Relaxed crystal structures

Ag8PbCd3Si4Te8Se8 (C2), relaxed in r2SCAN+rVV10:
{"group": "C2", "cell": {"a": 12.33, "b": 11.92, "c": 13.496, "beta": 114.92}, "sites": [["Ag", "4c", 0.1045, 0, 0.7329], ["Ag", "4c", 0.1217, 0.3033, 0.243], ["Ag", "4c", 0.1466, 0.5498, 0.7498], ["Ag", "4c", 0.1578, 0.7797, 0.2477], ["Pb", "2a", 0, 0.6112, 0], ["Cd", "2a", 0, 0.0356, 0], ["Cd", "2b", 0, 0.2866, 0.5], ["Cd", "2b", 0, 0.7908, 0.5], ["Si", "4c", 0.2275, 0.2784, 0.9912], ["Si", "4c", 0.2451, 0.5274, 0.4988], ["Te", "4c", 0.073, 0.8712, 0.885], ["Te", "4c", 0.0748, 0.4232, 0.8837], ["Te", "4c", 0.0753, 0.6488, 0.3707], ["Te", "4c", 0.081, 0.1444, 0.3752], ["Se", "4c", 0.1803, 0.1758, 0.112], ["Se", "4c", 0.1887, 0.4226, 0.6119], ["Se", "4c", 0.1983, 0.9152, 0.6099], ["Se", "4c", 0.2434, 0.1706, 0.8599]]}

Ag8Cd4TiSi3Te8Se8 (C2), relaxed in r2SCAN+rVV10:
{"group": "C2", "cell": {"a": 12.059, "b": 12.133, "c": 13.57, "beta": 114.9}, "sites": [["Ag", "4c", 0.1014, 0, 0.7492], ["Ag", "4c", 0.1084, 0.4988, 0.7508], ["Ag", "4c", 0.11, 0.2461, 0.2526], ["Ag", "4c", 0.1129, 0.7537, 0.2519], ["Cd", "4c", 0.247, 0.4892, 0.4939], ["Cd", "4c", 0.2495, 0.7356, 0.0016], ["Ti", "2a", 0, 0.475, 0], ["Si", "2a", 0, 0.9762, 0], ["Si", "2b", 0, 0.2292, 0.5], ["Si", "2b", 0, 0.7283, 0.5], ["Te", "4c", 0.1694, 0.3542, 0.6234], ["Te", "4c", 0.1699, 0.8503, 0.6291], ["Te", "4c", 0.1708, 0.0992, 0.1264], ["Te", "4c", 0.1768, 0.6014, 0.1315], ["Se", "4c", 0.06, 0.6285, 0.3869], ["Se", "4c", 0.0614, 0.8741, 0.8896], ["Se", "4c", 0.0643, 0.1261, 0.3926], ["Se", "4c", 0.0639, 0.3689, 0.8853]]}

Ag8Cd4SnSi3Te8Se8 (C2), relaxed in r2SCAN+rVV10:
{"group": "C2", "cell": {"a": 12.073, "b": 12.162, "c": 13.668, "beta": 114.86}, "sites": [["Ag", "4c", 0.1001, 0, 0.7478], ["Ag", "4c", 0.1068, 0.7608, 0.2548], ["Ag", "4c", 0.1115, 0.2458, 0.2553], ["Ag", "4c", 0.1131, 0.5059, 0.7459], ["Cd", "4c", 0.2466, 0.4891, 0.4926], ["Cd", "4c", 0.2491, 0.2395, 0.9947], ["Sn", "2a", 0, 0.4788, 0], ["Si", "2a", 0, 0.9809, 0], ["Si", "2b", 0, 0.229, 0.5], ["Si", "2b", 0, 0.7299, 0.5], ["Te", "4c", 0.1695, 0.8509, 0.6291], ["Te", "4c", 0.1702, 0.1052, 0.1241], ["Te", "4c", 0.1697, 0.3543, 0.6221], ["Te", "4c", 0.1832, 0.6105, 0.1415], ["Se", "4c", 0.0606, 0.6303, 0.3885], ["Se", "4c", 0.0634, 0.8786, 0.8918], ["Se", "4c", 0.0655, 0.1259, 0.3942], ["Se", "4c", 0.0656, 0.3697, 0.8738]]}

Ag8Cd4Si4Te7Se8S (P1), relaxed in r2SCAN+rVV10:
{"group": "P1", "cell": {"a": 8.429, "b": 13.484, "c": 8.493, "alpha": 107.25, "beta": 90.32, "gamma": 107.53}, "sites": [["Ag", "1a", 0.9005, 0.7487, 0.3837], ["Ag", "1a", 0.349, 0.7269, 0.3783], ["Ag", "1a", 0.6595, 0.252, 0.6371], ["Ag", "1a", 0.1176, 0.2418, 0.593], ["Ag", "1a", 0.3796, 0.7259, 0.8459], ["Ag", "1a", 0.8607, 0.7519, 0.8504], ["Ag", "1a", 0.1538, 0.2418, 0.139], ["Ag", "1a", 0.6206, 0.251, 0.1053], ["Cd", "1a", 0.7368, -0.0121, 0.2531], ["Cd", "1a", 0.4986, 0.5017, 0.5116], ["Cd", "1a", 0.2476, -0.0034, 0.7582], ["Cd", "1a", 1.0059, 0.4983, 0.0071], ["Si", "1a", 0.2399, -0.0085, 0.2652], ["Si", "1a", 1.0073, 0.5021, 0.5178], ["Si", "1a", 0.7333, -0.0046, 0.7665], ["Si", "1a", 0.49, 0.5, 0.0198], ["S", "1a", 0.2666, 0.6029, 0.5568], ["Te", "1a", 0.6768, 0.8636, 0.475], ["Te", "1a", 0.0302, 0.1234, 0.8145], ["Te", "1a", 0.4402, 0.3721, 0.725], ["Te", "1a", 0.7871, 0.6251, 0.0614], ["Te", "1a", 0.1896, 0.8651, 0.9697], ["Te", "1a", 0.533, 0.125, 0.3158], ["Te", "1a", 0.948, 0.3718, 0.2251], ["Se", "1a", 0.3324, 0.6153, 0.0631], ["Se", "1a", 0.2029, 0.8829, 0.4326], ["Se", "1a", 0.068, 0.098, 0.3009], ["Se", "1a", 0.9609, 0.3898, 0.6802], ["Se", "1a", 0.8367, 0.6103, 0.5566], ["Se", "1a", 0.677, 0.8806, 0.9248], ["Se", "1a", 0.5755, 0.1111, 0.8069], ["Se", "1a", 0.4489, 0.3903, 0.1861]]}

Ag8Cd3ZnSi4Te8Se8 (C2), relaxed in r2SCAN+rVV10:
{"group": "C2", "cell": {"a": 11.867, "b": 11.957, "c": 13.637, "beta": 114.43}, "sites": [["Ag", "4c", 0.1381, 0, 0.7481], ["Ag", "4c", 0.1402, 0.2403, 0.2505], ["Ag", "4c", 0.1448, 0.4899, 0.747], ["Ag", "4c", 0.1495, 0.7473, 0.2513], ["Cd", "2a", 0, 0.4809, 0], ["Cd", "2a", 0, 0.9796, 0], ["Cd", "2b", 0, 0.7318, 0.5], ["Zn", "2b", 0, 0.2354, 0.5], ["Si", "4c", 0.2475, 0.4718, 0.495], ["Si", "4c", 0.2489, 0.7215, 0.9976], ["Te", "4c", 0.0771, 0.5959, 0.3695], ["Te", "4c", 0.0773, 0.8447, 0.8699], ["Te", "4c", 0.0796, 0.101, 0.3831], ["Te", "4c", 0.0805, 0.3439, 0.8738], ["Se", "4c", 0.1793, 0.3663, 0.6018], ["Se", "4c", 0.1873, 0.6205, 0.1091], ["Se", "4c", 0.1877, 0.1182, 0.1117], ["Se", "4c", 0.1882, 0.8698, 0.6139]]}

NaAg7Cd4Si4Te8Se8 (P1), relaxed in r2SCAN+rVV10:
{"group": "P1", "cell": {"a": 8.472, "b": 13.631, "c": 8.496, "alpha": 107.45, "beta": 90.87, "gamma": 105.69}, "sites": [["Na", "1a", 0.9541, 0.7354, 0.4103], ["Ag", "1a", 0.3889, 0.7543, 0.3541], ["Ag", "1a", 0.6528, 0.2509, 0.6318], ["Ag", "1a", 0.1146, 0.2418, 0.6037], ["Ag", "1a", 0.4013, 0.7452, 0.8851], ["Ag", "1a", 0.8719, 0.75, 0.8678], ["Ag", "1a", 0.1505, 0.2524, 0.1438], ["Ag", "1a", 0.6188, 0.2514, 0.0934], ["Cd", "1a", 0.7432, -0.0034, 0.2581], ["Cd", "1a", 0.4705, 0.4951, 0.5052], ["Cd", "1a", 0.2496, 0.0052, 0.7594], ["Cd", "1a", 0.9802, 0.5002, 0.0064], ["Si", "1a", 0.2434, 0.0057, 0.2645], ["Si", "1a", 0.9695, 0.497, 0.5236], ["Si", "1a", 0.7347, -0.0022, 0.7652], ["Si", "1a", 0.4733, 0.499, 0.0155], ["Te", "1a", 0.2583, 0.6285, 0.5633], ["Te", "1a", 0.7083, 0.8699, 0.4733], ["Te", "1a", 0.0232, 0.1269, 0.8219], ["Te", "1a", 0.4302, 0.3704, 0.7228], ["Te", "1a", 0.7603, 0.6277, 0.0762], ["Te", "1a", 0.1914, 0.8756, 0.971], ["Te", "1a", 0.5328, 0.1312, 0.3075], ["Te", "1a", 0.9332, 0.3752, 0.2262], ["Se", "1a", 0.3075, 0.6102, 0.0579], ["Se", "1a", 0.224, 0.902, 0.4312], ["Se", "1a", 0.0681, 0.1104, 0.3037], ["Se", "1a", 0.9473, 0.3863, 0.6834], ["Se", "1a", 0.7953, 0.6006, 0.5751], ["Se", "1a", 0.692, 0.888, 0.9288], ["Se", "1a", 0.5722, 0.1109, 0.7987], ["Se", "1a", 0.4413, 0.389, 0.1781]]}

LiAg7Cd4Si4Te8Se8 (P1), relaxed in r2SCAN+rVV10:
{"group": "P1", "cell": {"a": 8.502, "b": 13.512, "c": 8.504, "alpha": 107.32, "beta": 90.45, "gamma": 107.03}, "sites": [["Li", "1a", 0.9041, 0.7483, 0.3995], ["Ag", "1a", 0.3683, 0.7561, 0.354], ["Ag", "1a", 0.6518, 0.2485, 0.635], ["Ag", "1a", 0.1177, 0.2532, 0.6021], ["Ag", "1a", 0.4014, 0.7483, 0.8858], ["Ag", "1a", 0.8656, 0.744, 0.8554], ["Ag", "1a", 0.1497, 0.2488, 0.135], ["Ag", "1a", 0.6133, 0.2476, 0.0988], ["Cd", "1a", 0.7425, -0.0027, 0.2567], ["Cd", "1a", 0.4927, 0.5005, 0.5079], ["Cd", "1a", 0.2424, -0.0011, 0.753], ["Cd", "1a", 0.9902, 0.5018, 0.0101], ["Si", "1a", 0.2315, -0.001, 0.2656], ["Si", "1a", 0.9822, 0.5007, 0.5169], ["Si", "1a", 0.7347, -0.0023, 0.7653], ["Si", "1a", 0.4831, 0.501, 0.0196], ["Te", "1a", 0.2755, 0.6282, 0.5629], ["Te", "1a", 0.6924, 0.8686, 0.4723], ["Te", "1a", 0.0264, 0.1278, 0.8129], ["Te", "1a", 0.4396, 0.3738, 0.7254], ["Te", "1a", 0.7748, 0.6312, 0.0793], ["Te", "1a", 0.1871, 0.8723, 0.9711], ["Te", "1a", 0.5257, 0.1254, 0.3139], ["Te", "1a", 0.9346, 0.3715, 0.2237], ["Se", "1a", 0.3178, 0.6111, 0.0584], ["Se", "1a", 0.184, 0.8863, 0.426], ["Se", "1a", 0.0688, 0.1109, 0.3063], ["Se", "1a", 0.9446, 0.3916, 0.6828], ["Se", "1a", 0.8191, 0.6121, 0.5535], ["Se", "1a", 0.6976, 0.8875, 0.9295], ["Se", "1a", 0.5691, 0.1077, 0.8021], ["Se", "1a", 0.4446, 0.3887, 0.1809]]}

CaAg8Cd3Si4Te8Se8 (C2), relaxed in r2SCAN+rVV10:
{"group": "C2", "cell": {"a": 12.225, "b": 12.323, "c": 13.309, "beta": 115.72}, "sites": [["Ag", "4c", 0.1377, 0, 0.7478], ["Ag", "4c", 0.1394, 0.7536, 0.2499], ["Ag", "4c", 0.1431, 0.5046, 0.7489], ["Ag", "4c", 0.1474, 0.2467, 0.2486], ["Ca", "2a", 0, 0.4779, 0], ["Cd", "2a", 0, 0.9812, 0], ["Cd", "2b", 0, 0.2346, 0.5], ["Cd", "2b", 0, 0.7323, 0.5], ["Si", "4c", 0.2476, 0.2232, 0.993], ["Si", "4c", 0.2499, 0.9737, 0.5012], ["Te", "4c", 0.0809, 0.3384, 0.8573], ["Te", "4c", 0.0807, 0.5979, 0.3709], ["Te", "4c", 0.0825, 0.0984, 0.3728], ["Te", "4c", 0.0841, 0.8465, 0.8743], ["Se", "4c", 0.186, 0.1237, 0.1057], ["Se", "4c", 0.186, 0.8737, 0.6113], ["Se", "4c", 0.1873, 0.3756, 0.6103], ["Se", "4c", 0.1891, 0.6245, 0.1158]]}

Ag8Cd4HfSi3Te8Se8 (C2), relaxed in r2SCAN+rVV10:
{"group": "C2", "cell": {"a": 12.091, "b": 12.176, "c": 13.604, "beta": 114.79}, "sites": [["Ag", "4c", 0.0957, 0, 0.7465], ["Ag", "4c", 0.1085, 0.5021, 0.7491], ["Ag", "4c", 0.1134, 0.2465, 0.2538], ["Ag", "4c", 0.1141, 0.76, 0.2546], ["Cd", "4c", 0.2461, 0.7344, 0.0006], ["Cd", "4c", 0.2465, 0.4927, 0.4915], ["Hf", "2a", 0, 0.4751, 0], ["Si", "2a", 0, 0.9777, 0], ["Si", "2b", 0, 0.2323, 0.5], ["Si", "2b", 0, 0.7302, 0.5], ["Te", "4c", 0.1687, 0.3584, 0.6207], ["Te", "4c", 0.169, 0.8521, 0.6289], ["Te", "4c", 0.1709, 0.1001, 0.1259], ["Te", "4c", 0.183, 0.605, 0.1389], ["Se", "4c", 0.0596, 0.6318, 0.3863], ["Se", "4c", 0.0612, 0.8754, 0.89], ["Se", "4c", 0.0657, 0.1289, 0.3941], ["Se", "4c", 0.0679, 0.3644, 0.8808]]}
